Relaxed crystal structures

Ti6Sn2O (I4/mmm), no spin, relaxed in r2SCAN:
{"group": "I4/mmm", "cell": {"a": 6.206, "c": 7.447}, "sites": [["Ti", "4e", 0, 0, 0.2784], ["Ti", "8h", 0.2469, 0.2469, 0], ["Sn", "4d", 0, 0.5, 0.25], ["O", "2a", 0, 0, 0]]}

Hf6Sn2O (P4/mnc), relaxed in r2SCAN:
{"group": "P4/mnc", "cell": {"a": 6.088, "c": 9.383}, "sites": [["Hf", "4e", 0, 0, 0.2539], ["Hf", "8h", 0.2276, 0.2886, 0], ["Sn", "4d", 0, 0.5, 0.25], ["O", "2a", 0, 0, 0]]}

Zr6Ge2O (P4/mnc), relaxed in r2SCAN:
{"group": "P4/mnc", "cell": {"a": 5.931, "c": 9.535}, "sites": [["Zr", "4e", 0, 0, 0.2472], ["Zr", "8h", 0.208, 0.3106, 0], ["Ge", "4d", 0, 0.5, 0.25], ["O", "2a", 0, 0, 0]]}

Zr6Sn2O (P4/mnc), relaxed in PBEsol:
{"group": "P4/mnc", "cell": {"a": 6.086, "c": 9.459}, "sites": [["Zr", "4e", 0, 0, 0.248], ["Zr", "8h", 0.2278, 0.2851, 0], ["Sn", "4d", 0, 0.5, 0.25], ["O", "2a", 0, 0, 0]]}
